Relaxed structures from a DFT study of P on Te's site in free-standing monolayer GaTe

They can include metastable forms and reference structures, such as a clean host or a free molecule. Learned potentials proposed many of the starting structures, and made any amorphous part.

A slab (Ga72PTe71, charge +1), relaxed in HSE06:
144
Lattice="24.5458 0 0 -12.2729 21.2573 0 0 0 21" pbc="T T F"
Te 0 2.362 8.004
Te 4.116 2.36 8.048
Te 8.191 2.362 8.021
Te 12.273 2.364 8.037
Te 16.355 2.362 8.02
Te 20.431 2.36 8.05
Te -2.056 5.927 8.048
Te 2.056 5.927 8.045
Te 6.153 5.914 8.006
Te 10.232 5.906 8.035
Te 14.314 5.906 8.035
Te 18.393 5.914 8.007
Te 12.273 9.448 8.036
Te -4.095 9.455 8.02
Te 0 9.468 7.999
Te 4.095 9.455 8.02
Te 8.186 9.45 8.034
Te 16.36 9.45 8.035
Te -6.138 12.99 8.037
Te -2.047 12.993 8.029
Te 2.047 12.993 8.029
Te 6.138 12.99 8.037
Te 10.227 12.986 8.034
Te 14.319 12.986 8.035
Te -8.177 16.526 8.021
Te -4.089 16.531 8.03
Te 0 16.533 8.031
Te 4.089 16.531 8.029
Te 8.177 16.526 8.02
Te 12.273 16.515 8.007
Te -10.214 20.056 8.047
Te -6.119 20.066 8
Te -2.042 20.076 8.03
Te 2.043 20.076 8.029
Te 6.119 20.066 8.001
Te 10.214 20.056 8.046
Ga -2.047 3.544 9.216
Ga 2.048 3.545 9.215
Ga -12.273 21.254 9.214
Ga 8.188 0 9.277
Ga 12.273 0.001 9.287
Ga 16.358 0 9.277
Ga 10.231 3.547 9.288
Ga 14.316 3.547 9.288
Ga 6.173 3.568 9.275
Ga 18.372 3.568 9.275
Ga 0.001 7.128 9.259
Ga 4.131 7.105 9.274
Ga 8.192 7.091 9.285
Ga 12.273 7.089 9.292
Ga 16.354 7.091 9.285
Ga 20.415 7.105 9.274
Ga -2.048 10.633 9.275
Ga 2.048 10.634 9.276
Ga 6.142 10.629 9.288
Ga 10.23 10.627 9.292
Ga 14.315 10.627 9.292
Ga 18.405 10.629 9.288
Ga -4.092 14.171 9.287
Ga 0 14.173 9.285
Ga 4.092 14.171 9.286
Ga 8.184 14.167 9.288
Ga 12.273 14.16 9.285
Ga 16.362 14.167 9.289
Ga -6.133 17.71 9.277
Ga -2.044 17.714 9.286
Ga 2.045 17.714 9.285
Ga 6.134 17.709 9.276
Ga 10.231 17.67 9.274
Ga 14.315 17.67 9.275
Ga -8.146 21.236 9.26
Ga 8.146 21.236 9.261
Ga 8.186 0.002 11.73
Ga 12.273 0.001 11.739
Ga 16.361 0.002 11.73
Ga 0 0.129 11.742
Ga -1.934 3.479 11.744
Ga 1.935 3.478 11.742
Ga 10.223 3.545 11.742
Ga 14.322 3.545 11.742
Ga 6.145 3.565 11.724
Ga 18.401 3.565 11.724
Ga 0 7.115 11.712
Ga 4.115 7.082 11.723
Ga 8.186 7.088 11.739
Ga 12.273 7.088 11.745
Ga 16.36 7.088 11.74
Ga 20.431 7.082 11.724
Ga -2.049 10.631 11.729
Ga 2.05 10.631 11.729
Ga 6.136 10.624 11.742
Ga 10.23 10.627 11.744
Ga 14.316 10.627 11.745
Ga 18.409 10.624 11.742
Ga -4.092 14.171 11.739
Ga 0 14.172 11.738
Ga 4.092 14.171 11.739
Ga 8.186 14.174 11.742
Ga 12.273 14.166 11.739
Ga 16.36 14.174 11.743
Ga -6.136 17.71 11.73
Ga -2.046 17.714 11.739
Ga 2.046 17.714 11.738
Ga 6.136 17.71 11.73
Ga 10.243 17.695 11.724
Ga 14.304 17.695 11.724
Ga -8.156 21.244 11.713
Ga 8.156 21.243 11.713
P 0 2.362 12.421
Te 4.053 2.365 12.909
Te 20.492 2.364 12.909
Te -2.029 5.871 12.908
Te 2.029 5.871 12.907
Te -10.248 20.107 12.907
Te 10.249 20.107 12.906
Te 8.165 2.36 12.99
Te 12.273 2.362 12.991
Te 16.38 2.36 12.989
Te 6.138 5.906 13
Te 10.225 5.904 12.996
Te 14.32 5.904 12.996
Te 18.408 5.906 13.001
Te -4.081 9.434 12.989
Te 4.081 9.434 12.989
Te 8.181 9.446 12.995
Te 12.273 9.448 13.001
Te 16.365 9.446 12.996
Te 0 9.45 12.984
Te -6.137 12.99 12.991
Te -2.046 12.986 12.99
Te 2.046 12.986 12.99
Te 6.137 12.99 12.991
Te 10.228 12.992 12.995
Te 14.318 12.992 12.996
Te -8.189 16.549 12.99
Te -4.095 16.535 12.991
Te 0 16.533 12.993
Te 4.095 16.535 12.99
Te 8.189 16.548 12.989
Te 12.273 16.532 13.001
Te -6.134 20.075 12.985
Te -2.049 20.079 12.99
Te 2.049 20.079 12.99
Te 6.134 20.075 12.986

A slab (Ga72PTe71, net moment 1 μB), relaxed in HSE06:
144
Lattice="24.5458 0 0 -12.2729 21.2573 0 0 0 21" pbc="T T F"
Te 0 2.362 7.987
Te 4.097 2.361 8.044
Te 8.182 2.363 8.05
Te 16.364 2.363 8.05
Te 20.449 2.361 8.044
Te -2.048 5.91 8.044
Te 2.048 5.91 8.043
Te 6.14 5.906 8.043
Te 18.406 5.906 8.043
Te -4.092 9.447 8.05
Te 4.092 9.447 8.05
Te 0 9.454 8.036
Te -2.046 12.991 8.05
Te 2.046 12.991 8.05
Te -8.183 16.533 8.05
Te -4.091 16.532 8.05
Te 4.091 16.532 8.05
Te 8.183 16.533 8.05
Te 12.273 16.53 8.043
Te -10.224 20.072 8.044
Te -6.131 20.073 8.036
Te -2.044 20.076 8.05
Te 2.044 20.076 8.05
Te 6.131 20.073 8.036
Te 10.224 20.072 8.043
Te 12.273 2.363 8.056
Te 10.228 5.905 8.056
Te 14.318 5.905 8.056
Te 8.182 9.448 8.056
Te 12.273 9.447 8.057
Te 16.363 9.448 8.056
Te -6.138 12.99 8.056
Te 6.138 12.99 8.056
Te 10.227 12.99 8.056
Te 14.319 12.99 8.056
Te 0 16.533 8.051
Ga 0 0.019 9.27
Ga 8.181 -0.001 9.299
Ga 12.273 -0.001 9.304
Ga 16.365 -0.001 9.299
Ga -2.029 3.533 9.27
Ga 2.029 3.533 9.27
Ga 6.137 3.547 9.298
Ga 10.226 3.542 9.307
Ga 14.32 3.542 9.307
Ga 18.409 3.547 9.298
Ga 0 7.094 9.288
Ga 4.095 7.084 9.298
Ga 8.181 7.085 9.305
Ga 12.273 7.085 9.309
Ga 16.365 7.085 9.305
Ga 20.451 7.084 9.298
Ga -6.135 10.627 9.307
Ga -2.044 10.628 9.299
Ga 2.044 10.628 9.299
Ga 6.135 10.627 9.307
Ga 10.227 10.629 9.309
Ga 14.319 10.629 9.309
Ga -8.182 14.173 9.307
Ga -4.091 14.171 9.304
Ga 0 14.171 9.302
Ga 4.091 14.171 9.304
Ga 8.182 14.173 9.307
Ga 12.273 14.173 9.305
Ga -6.136 17.716 9.299
Ga -2.046 17.714 9.302
Ga 2.046 17.714 9.302
Ga 6.136 17.716 9.299
Ga 10.231 17.712 9.298
Ga 14.315 17.712 9.298
Ga -8.174 21.253 9.288
Ga 8.174 21.253 9.288
Ga 4.091 0 11.74
Ga 20.455 0 11.74
Ga 6.11 3.544 11.749
Ga 18.435 3.544 11.749
Ga -4.08 7.062 11.749
Ga 0 7.085 11.74
Ga 4.079 7.062 11.749
Ga -10.242 17.736 11.749
Ga 10.242 17.736 11.749
Ga 8.177 0 11.751
Ga 12.273 0 11.756
Ga 16.369 0 11.751
Ga 0 0.14 11.752
Ga -1.924 3.473 11.752
Ga 1.924 3.473 11.752
Ga 10.219 3.541 11.76
Ga 14.327 3.541 11.76
Ga 8.176 7.082 11.758
Ga 12.273 7.084 11.761
Ga 16.369 7.082 11.758
Ga -6.131 10.622 11.76
Ga -2.043 10.624 11.751
Ga 2.043 10.624 11.751
Ga 6.131 10.622 11.76
Ga 10.226 10.629 11.761
Ga 14.32 10.629 11.761
Ga -8.185 14.179 11.76
Ga -4.091 14.171 11.756
Ga 0 14.17 11.755
Ga 4.091 14.171 11.756
Ga 8.185 14.179 11.76
Ga 12.273 14.178 11.758
Ga -6.139 17.719 11.751
Ga -2.047 17.715 11.755
Ga 2.047 17.715 11.755
Ga 6.139 17.719 11.751
P 0 2.362 12.54
Te 4.042 2.363 12.97
Te 8.161 2.361 13.002
Te 12.273 2.362 13.007
Te 16.384 2.361 13.002
Te 20.504 2.363 12.97
Te -2.022 5.861 12.97
Te 2.022 5.861 12.97
Te 6.129 5.9 13.008
Te 10.224 5.903 13.011
Te 14.322 5.903 13.01
Te 18.417 5.9 13.008
Te -4.08 9.43 13.002
Te 0 9.44 13.003
Te 4.08 9.43 13.002
Te 8.179 9.445 13.011
Te 12.273 9.447 13.013
Te 16.367 9.445 13.01
Te -6.136 12.99 13.007
Te -2.046 12.986 13.005
Te 2.046 12.986 13.005
Te 6.136 12.99 13.007
Te 10.228 12.994 13.01
Te 14.318 12.994 13.01
Te -4.095 16.535 13.005
Te 0 16.533 13.005
Te 4.094 16.535 13.005
Te 12.273 16.542 13.008
Te -8.192 16.551 13.002
Te 8.192 16.551 13.002
Te -10.253 20.118 12.97
Te -6.143 20.08 13.003
Te -2.049 20.078 13.005
Te 2.049 20.078 13.005
Te 6.143 20.08 13.003
Te 10.253 20.118 12.97

A slab (Ga72PTe71, net moment 1 μB), relaxed in HSE06:
144
Lattice="24.5458 0 0 -12.2729 21.2573 0 0 0 21" pbc="T T F"
Te 0 2.362 7.993
Te 4.095 2.361 8.048
Te 8.18 2.362 8.047
Te 16.366 2.362 8.048
Te 20.452 2.361 8.048
Te -2.046 5.908 8.049
Te 2.047 5.908 8.048
Te 6.138 5.905 8.041
Te 18.408 5.905 8.04
Te -4.09 9.446 8.047
Te 4.091 9.446 8.047
Te 0 9.452 8.034
Te -2.046 12.99 8.046
Te 2.046 12.99 8.045
Te -8.183 16.535 8.047
Te -4.091 16.533 8.046
Te 0 16.533 8.046
Te 4.092 16.533 8.046
Te 8.183 16.535 8.047
Te 12.273 16.532 8.04
Te -10.225 20.074 8.05
Te -6.133 20.074 8.035
Te -2.045 20.077 8.046
Te 2.045 20.077 8.046
Te 6.133 20.074 8.034
Te 12.273 2.363 8.052
Te 10.227 5.904 8.051
Te 14.319 5.904 8.051
Te 8.182 9.447 8.051
Te 12.273 9.447 8.051
Te 16.364 9.447 8.051
Te -6.138 12.989 8.051
Te 6.138 12.99 8.051
Te 10.228 12.991 8.05
Te 14.319 12.991 8.05
Te 10.225 20.074 8.051
Ga -0.001 0.021 9.278
Ga 8.179 -0.001 9.296
Ga 12.273 -0.001 9.299
Ga 16.367 -0.002 9.296
Ga -2.027 3.532 9.275
Ga 2.029 3.533 9.275
Ga 6.136 3.547 9.299
Ga 10.225 3.542 9.302
Ga 14.321 3.542 9.303
Ga 18.41 3.547 9.298
Ga 0 7.095 9.293
Ga 4.095 7.084 9.298
Ga 8.18 7.084 9.3
Ga 12.273 7.085 9.302
Ga 16.366 7.084 9.3
Ga 20.451 7.083 9.299
Ga -6.134 10.627 9.302
Ga -2.043 10.627 9.296
Ga 2.043 10.627 9.296
Ga 6.134 10.627 9.302
Ga 10.227 10.629 9.302
Ga 14.319 10.629 9.302
Ga -8.182 14.174 9.302
Ga -4.09 14.172 9.299
Ga 0 14.171 9.297
Ga 4.091 14.171 9.299
Ga 8.183 14.174 9.302
Ga 12.273 14.175 9.3
Ga -6.137 17.717 9.296
Ga -2.046 17.715 9.297
Ga 2.046 17.715 9.297
Ga 6.137 17.717 9.295
Ga 10.232 17.711 9.299
Ga 14.315 17.712 9.298
Ga -8.176 21.253 9.294
Ga 8.174 21.253 9.293
Ga 4.093 0 11.745
Ga 8.179 -0.001 11.748
Ga 16.368 -0.001 11.748
Ga 20.456 0 11.744
Ga 6.111 3.544 11.75
Ga 18.435 3.544 11.749
Ga -4.079 7.062 11.75
Ga 0.001 7.084 11.745
Ga 4.079 7.062 11.749
Ga -2.043 10.625 11.748
Ga 2.043 10.625 11.748
Ga 0 14.17 11.75
Ga -10.242 17.736 11.749
Ga -6.138 17.718 11.748
Ga -2.046 17.715 11.75
Ga 6.138 17.718 11.748
Ga 12.273 0 11.751
Ga 0.001 0.143 11.76
Ga -1.922 3.471 11.756
Ga 1.921 3.471 11.755
Ga 10.221 3.542 11.755
Ga 14.326 3.542 11.756
Ga 8.178 7.083 11.753
Ga 12.273 7.085 11.755
Ga 16.368 7.083 11.753
Ga -6.132 10.623 11.755
Ga 6.132 10.623 11.755
Ga 10.227 10.629 11.754
Ga 14.319 10.629 11.755
Ga -8.184 14.178 11.755
Ga -4.091 14.171 11.751
Ga 4.091 14.171 11.751
Ga 8.185 14.178 11.755
Ga 12.273 14.176 11.753
Ga 2.047 17.715 11.75
Ga 10.242 17.737 11.75
P 0 2.362 12.551
Te 4.041 2.364 12.973
Te 8.163 2.361 12.998
Te 12.273 2.361 13.004
Te 16.383 2.361 12.999
Te 20.504 2.364 12.972
Te -2.023 5.861 12.973
Te 2.023 5.861 12.974
Te 6.131 5.901 13.006
Te 10.225 5.904 13.005
Te 14.321 5.904 13.005
Te 18.415 5.901 13.005
Te -4.081 9.432 12.999
Te 0 9.442 13.001
Te 4.081 9.431 12.998
Te 8.18 9.446 13.005
Te 12.273 9.448 13.007
Te 16.366 9.446 13.005
Te -6.136 12.99 13.003
Te -2.045 12.988 13.001
Te 2.046 12.988 13.001
Te 6.136 12.99 13.003
Te 10.228 12.993 13.005
Te 14.318 12.993 13.005
Te -8.191 16.55 12.998
Te -4.093 16.534 13.001
Te 0 16.533 13.001
Te 4.094 16.534 13.001
Te 8.191 16.55 12.998
Te 12.273 16.54 13.005
Te -10.253 20.117 12.974
Te -6.14 20.078 13.002
Te -2.047 20.077 13.001
Te 2.048 20.077 13.002
Te 6.141 20.079 13.001
Te 10.254 20.117 12.975

A slab (Ga72PTe71, charge -1), relaxed in HSE06:
144
Lattice="24.5458 0 0 -12.2729 21.2573 0 0 0 21" pbc="T T F"
Te 0 2.362 7.977
Te 4.077 2.364 8.058
Te 8.176 2.363 8.073
Te 12.273 2.364 8.075
Te 16.37 2.363 8.072
Te 20.47 2.364 8.058
Te -2.04 5.891 8.058
Te 2.04 5.891 8.058
Te 6.131 5.902 8.068
Te 10.225 5.903 8.076
Te 14.32 5.904 8.076
Te 18.415 5.902 8.067
Te -4.089 9.442 8.072
Te 0 9.446 8.061
Te 4.089 9.441 8.073
Te 8.18 9.447 8.076
Te 12.273 9.448 8.078
Te 16.366 9.447 8.076
Te -6.138 12.99 8.075
Te -2.046 12.989 8.068
Te 2.046 12.989 8.067
Te 6.138 12.99 8.075
Te 10.227 12.993 8.075
Te 14.319 12.993 8.076
Te -8.186 16.538 8.072
Te -4.092 16.533 8.068
Te 0 16.534 8.068
Te 4.093 16.533 8.067
Te 8.186 16.538 8.072
Te 12.273 16.539 8.067
Te -10.236 20.088 8.058
Te -6.138 20.077 8.062
Te -2.046 20.078 8.068
Te 2.046 20.078 8.067
Te 6.138 20.077 8.061
Te 10.237 20.088 8.058
Ga 0 0.046 9.343
Ga 4.08 0.006 9.315
Ga 8.174 -0.002 9.318
Ga 12.273 -0.002 9.319
Ga 16.372 -0.002 9.317
Ga 20.466 0.006 9.315
Ga -2.005 3.52 9.344
Ga 2.005 3.52 9.344
Ga 6.11 3.534 9.318
Ga 10.22 3.538 9.324
Ga 14.326 3.538 9.324
Ga 18.436 3.534 9.318
Ga -4.07 7.068 9.318
Ga 0 7.073 9.315
Ga 4.07 7.067 9.318
Ga 8.17 7.079 9.322
Ga 12.273 7.082 9.325
Ga 16.376 7.079 9.322
Ga -6.128 10.625 9.324
Ga -2.04 10.622 9.318
Ga 2.04 10.622 9.318
Ga 6.128 10.625 9.324
Ga 10.224 10.631 9.325
Ga 14.322 10.63 9.325
Ga -8.181 14.181 9.324
Ga -4.089 14.172 9.319
Ga 0 14.169 9.316
Ga 4.089 14.172 9.319
Ga 8.181 14.181 9.324
Ga 12.273 14.185 9.322
Ga -10.233 17.741 9.318
Ga -6.139 17.722 9.318
Ga -2.048 17.716 9.317
Ga 2.048 17.716 9.316
Ga 6.139 17.722 9.317
Ga 10.233 17.742 9.317
Ga 4.07 0.012 11.77
Ga 8.169 -0.001 11.771
Ga 12.273 -0.001 11.772
Ga 16.377 -0.001 11.77
Ga 20.476 0.012 11.769
Ga 0 0.29 11.798
Ga -1.794 3.397 11.799
Ga 1.794 3.397 11.799
Ga 6.073 3.528 11.77
Ga 10.212 3.536 11.777
Ga 14.334 3.536 11.777
Ga 18.473 3.528 11.769
Ga -4.046 7.039 11.769
Ga 4.046 7.039 11.77
Ga 0 7.062 11.77
Ga 8.164 7.076 11.774
Ga 12.273 7.081 11.777
Ga 16.381 7.076 11.774
Ga -6.123 10.618 11.777
Ga -2.039 10.618 11.77
Ga 2.039 10.618 11.77
Ga 6.123 10.618 11.777
Ga 10.223 10.631 11.777
Ga 14.323 10.631 11.777
Ga -8.184 14.189 11.777
Ga -4.09 14.172 11.772
Ga 0 14.168 11.769
Ga 4.09 14.172 11.771
Ga 8.184 14.189 11.776
Ga 12.273 14.192 11.774
Ga -6.142 17.726 11.771
Ga -2.049 17.716 11.77
Ga 2.049 17.716 11.769
Ga 6.142 17.726 11.77
Ga -10.246 17.777 11.769
Ga 10.246 17.777 11.769
P 0 2.362 12.919
Te 4.019 2.367 12.996
Te 8.154 2.363 13.014
Te 12.273 2.361 13.02
Te 16.392 2.363 13.013
Te 20.527 2.367 12.996
Te -2.014 5.84 12.996
Te 2.014 5.84 12.996
Te 6.12 5.895 13.017
Te 10.221 5.902 13.023
Te 14.325 5.902 13.023
Te 18.426 5.895 13.017
Te -4.077 9.423 13.013
Te 0 9.438 13.018
Te 4.078 9.423 13.014
Te 8.177 9.444 13.023
Te 12.273 9.448 13.023
Te 16.369 9.444 13.023
Te -6.136 12.991 13.02
Te -2.045 12.987 13.019
Te 2.046 12.987 13.019
Te 6.136 12.991 13.02
Te 10.228 12.997 13.023
Te 14.317 12.997 13.023
Te -4.094 16.535 13.019
Te 0 16.533 13.016
Te 4.094 16.535 13.018
Te -8.197 16.557 13.014
Te 8.197 16.557 13.013
Te 12.273 16.553 13.017
Te -10.268 20.136 12.996
Te -6.145 20.081 13.019
Te -2.048 20.078 13.019
Te 2.049 20.078 13.018
Te 6.145 20.081 13.018
Te 10.267 20.136 12.995

A slab (Ga72PTe71, charge +1), relaxed in rev-vdW-DF2:
144
Lattice="24.6431 0 0 -12.3216 21.3416 0 0 0 21" pbc="T T F"
Te 0 2.371 8.001
Te 4.133 2.369 8.027
Te 8.222 2.37 7.988
Te 12.321 2.373 8.006
Te 16.421 2.37 7.986
Te 20.511 2.37 8.027
Te 6.176 5.937 7.974
Te 10.271 5.929 8.003
Te 14.372 5.929 8.002
Te 18.467 5.937 7.973
Te -2.065 5.951 8.026
Te 2.065 5.951 8.026
Te -4.11 9.492 7.987
Te 0 9.506 7.973
Te 4.11 9.492 7.988
Te 8.216 9.488 8.003
Te 12.321 9.485 8.003
Te 16.426 9.488 8.002
Te -6.162 13.042 8.007
Te -2.054 13.044 7.998
Te 2.054 13.044 7.998
Te 6.162 13.042 8.007
Te 10.267 13.039 8.003
Te 14.376 13.04 8.003
Te -8.21 16.594 7.989
Te -4.106 16.598 7.998
Te 0 16.599 8
Te 4.106 16.598 7.997
Te 8.21 16.593 7.988
Te 12.322 16.582 7.974
Te -10.254 20.135 8.027
Te -6.144 20.146 7.974
Te 6.143 20.146 7.972
Te 10.254 20.135 8.026
Te -2.052 20.156 7.998
Te 2.052 20.156 7.997
Ga 2.061 3.561 9.236
Ga 22.583 3.561 9.235
Ga 12.321 21.334 9.237
Ga 8.219 0.001 9.273
Ga 12.321 0 9.279
Ga 16.423 0.001 9.272
Ga 6.198 3.583 9.272
Ga 10.269 3.56 9.281
Ga 14.374 3.559 9.28
Ga 18.444 3.583 9.271
Ga 4.148 7.133 9.272
Ga 8.221 7.118 9.277
Ga 12.321 7.117 9.283
Ga 16.421 7.118 9.276
Ga 20.495 7.134 9.271
Ga 0 7.156 9.262
Ga -2.057 10.675 9.272
Ga 2.057 10.675 9.272
Ga 6.163 10.671 9.28
Ga 10.27 10.67 9.283
Ga 14.373 10.67 9.283
Ga 18.48 10.671 9.28
Ga -4.107 14.228 9.279
Ga 0 14.228 9.278
Ga 4.107 14.228 9.279
Ga 8.216 14.226 9.281
Ga 12.321 14.22 9.278
Ga 16.427 14.226 9.281
Ga 10.271 17.74 9.273
Ga 14.371 17.74 9.273
Ga -6.159 17.78 9.274
Ga -2.053 17.784 9.278
Ga 2.053 17.784 9.278
Ga 6.159 17.78 9.272
Ga -8.178 21.32 9.264
Ga 8.178 21.32 9.262
Ga 8.215 0.002 11.73
Ga 12.321 0 11.736
Ga 16.428 0.002 11.729
Ga 6.167 3.579 11.726
Ga 10.261 3.558 11.739
Ga 14.381 3.558 11.738
Ga 18.475 3.579 11.724
Ga 0.001 7.144 11.72
Ga 4.129 7.108 11.725
Ga 8.217 7.115 11.736
Ga 12.321 7.115 11.74
Ga 16.426 7.116 11.735
Ga 20.514 7.108 11.725
Ga -6.159 10.665 11.739
Ga -2.056 10.671 11.73
Ga 2.056 10.671 11.73
Ga 6.158 10.665 11.739
Ga 10.269 10.67 11.74
Ga 14.374 10.67 11.74
Ga -8.219 14.233 11.74
Ga -4.107 14.228 11.737
Ga 0 14.227 11.735
Ga 4.107 14.228 11.736
Ga 8.219 14.233 11.74
Ga 12.321 14.226 11.737
Ga -6.162 17.783 11.731
Ga -2.054 17.785 11.736
Ga 2.054 17.785 11.735
Ga 6.162 17.783 11.73
Ga 10.284 17.769 11.727
Ga 14.359 17.769 11.727
Ga -8.188 21.327 11.722
Ga 8.188 21.326 11.72
Ga 0 0.142 11.755
Ga -1.932 3.486 11.753
Ga 1.931 3.486 11.754
P 0 2.372 12.497
Te 4.071 2.374 12.941
Te 20.571 2.373 12.939
Te -2.037 5.896 12.939
Te 2.037 5.896 12.94
Te -10.287 20.186 12.942
Te 10.287 20.187 12.941
Te 8.197 2.369 13.015
Te 12.322 2.372 13.01
Te 16.446 2.369 13.014
Te 6.163 5.93 13.027
Te 10.266 5.928 13.016
Te 14.378 5.928 13.015
Te 18.48 5.93 13.025
Te -4.097 9.471 13.014
Te 0 9.49 13.017
Te 4.097 9.471 13.015
Te 8.213 9.484 13.016
Te 12.322 9.485 13.021
Te 16.43 9.483 13.016
Te -6.161 13.042 13.011
Te -2.054 13.037 13.012
Te 2.054 13.037 13.012
Te 6.161 13.042 13.011
Te 10.269 13.044 13.016
Te 14.374 13.044 13.017
Te -8.221 16.615 13.016
Te -4.111 16.601 13.013
Te 0 16.599 13.014
Te 4.111 16.601 13.012
Te 8.221 16.615 13.015
Te 12.321 16.597 13.028
Te -6.156 20.154 13.019
Te -2.057 20.159 13.012
Te 2.058 20.159 13.011
Te 6.156 20.154 13.017

A slab (Ga72PTe71, net moment 1 μB), relaxed in rev-vdW-DF2:
144
Lattice="24.6431 0 0 -12.3216 21.3416 0 0 0 21" pbc="T T F"
Te 0.001 2.371 7.986
Te 4.112 2.37 8.004
Te 8.214 2.372 7.997
Te 12.322 2.373 8.004
Te 16.429 2.372 7.998
Te 20.531 2.371 8.004
Te -2.055 5.932 8.005
Te 2.056 5.933 8.002
Te 6.164 5.929 7.99
Te 10.268 5.928 8.002
Te 14.375 5.928 8.003
Te 18.48 5.93 7.99
Te -4.107 9.484 8
Te 0 9.491 7.986
Te 4.107 9.484 7.999
Te 8.214 9.485 8.002
Te 12.322 9.485 8.002
Te 16.429 9.485 8.003
Te -6.162 13.041 8.005
Te -2.054 13.042 7.999
Te 2.054 13.042 7.999
Te 6.162 13.041 8.004
Te 10.268 13.042 8.002
Te 14.376 13.042 8.002
Te -8.215 16.599 7.996
Te -4.108 16.598 7.999
Te 0 16.598 8
Te 4.107 16.598 7.999
Te 8.215 16.599 7.996
Te 12.322 16.596 7.989
Te -10.266 20.152 8.008
Te -6.155 20.153 7.984
Te -2.053 20.156 7.998
Te 2.053 20.156 7.998
Te 6.155 20.153 7.985
Te 10.265 20.151 8.009
Ga 0 0.007 9.278
Ga 8.212 -0.001 9.272
Ga 12.321 -0.001 9.277
Ga 16.43 -0.002 9.273
Ga -2.046 3.552 9.274
Ga 2.048 3.554 9.274
Ga 6.163 3.562 9.274
Ga 10.265 3.556 9.279
Ga 14.377 3.556 9.28
Ga 18.479 3.562 9.274
Ga 0 7.125 9.269
Ga 4.114 7.113 9.275
Ga 8.213 7.113 9.276
Ga 12.321 7.114 9.279
Ga 16.43 7.113 9.277
Ga 20.529 7.113 9.276
Ga -6.159 10.669 9.281
Ga -2.052 10.67 9.275
Ga 2.052 10.669 9.274
Ga 6.159 10.669 9.28
Ga 10.268 10.671 9.279
Ga 14.375 10.671 9.279
Ga -8.215 14.231 9.279
Ga -4.107 14.228 9.278
Ga 0 14.227 9.278
Ga 4.107 14.228 9.278
Ga 8.215 14.23 9.279
Ga 12.322 14.23 9.276
Ga -6.161 17.787 9.273
Ga -2.054 17.785 9.276
Ga 2.054 17.784 9.276
Ga 6.161 17.786 9.273
Ga 10.272 17.776 9.276
Ga 14.372 17.778 9.274
Ga -8.204 21.335 9.27
Ga 8.203 21.336 9.269
Ga 4.112 0 11.726
Ga 8.209 0 11.729
Ga 12.321 0 11.733
Ga 16.433 0 11.73
Ga 20.534 -0.002 11.727
Ga 6.134 3.56 11.729
Ga 10.259 3.555 11.736
Ga 14.384 3.555 11.738
Ga 18.508 3.56 11.73
Ga 0.001 7.116 11.726
Ga 4.096 7.089 11.73
Ga 8.209 7.11 11.734
Ga 12.321 7.113 11.736
Ga 16.434 7.111 11.734
Ga 20.546 7.089 11.731
Ga -6.154 10.663 11.739
Ga -2.051 10.666 11.732
Ga 2.052 10.666 11.731
Ga 6.155 10.663 11.737
Ga 10.267 10.672 11.736
Ga 14.376 10.672 11.736
Ga -8.217 14.237 11.736
Ga -4.107 14.228 11.734
Ga 0 14.226 11.735
Ga 4.107 14.228 11.734
Ga 8.217 14.237 11.736
Ga 12.322 14.235 11.734
Ga -6.163 17.789 11.73
Ga -2.055 17.785 11.733
Ga 2.055 17.785 11.734
Ga 6.163 17.788 11.73
Ga 10.285 17.807 11.731
Ga 14.359 17.805 11.729
Ga 0.001 0.182 11.765
Ga -1.898 3.468 11.76
Ga 1.898 3.467 11.76
P 0 2.374 12.649
Te 4.058 2.374 12.975
Te 8.194 2.371 13.006
Te 12.321 2.372 13.009
Te 16.449 2.37 13.006
Te 20.585 2.373 12.974
Te -2.03 5.884 12.975
Te 2.031 5.884 12.975
Te 6.155 5.924 13.014
Te 10.265 5.928 13.012
Te 14.378 5.928 13.012
Te 18.487 5.924 13.015
Te -4.097 9.467 13.008
Te 0 9.481 13.012
Te 4.097 9.467 13.007
Te 8.213 9.482 13.011
Te 12.321 9.486 13.013
Te 16.43 9.482 13.012
Te -6.161 13.042 13.01
Te -2.054 13.038 13.01
Te 2.054 13.038 13.01
Te 6.161 13.042 13.009
Te 10.269 13.045 13.011
Te 14.374 13.046 13.011
Te -8.224 16.617 13.006
Te -4.11 16.601 13.008
Te 0 16.599 13.01
Te 4.11 16.6 13.009
Te 8.224 16.617 13.006
Te 12.322 16.605 13.016
Te -10.292 20.197 12.972
Te -6.162 20.158 13.012
Te -2.057 20.158 13.008
Te 2.056 20.159 13.009
Te 6.163 20.157 13.01
Te 10.294 20.197 12.974
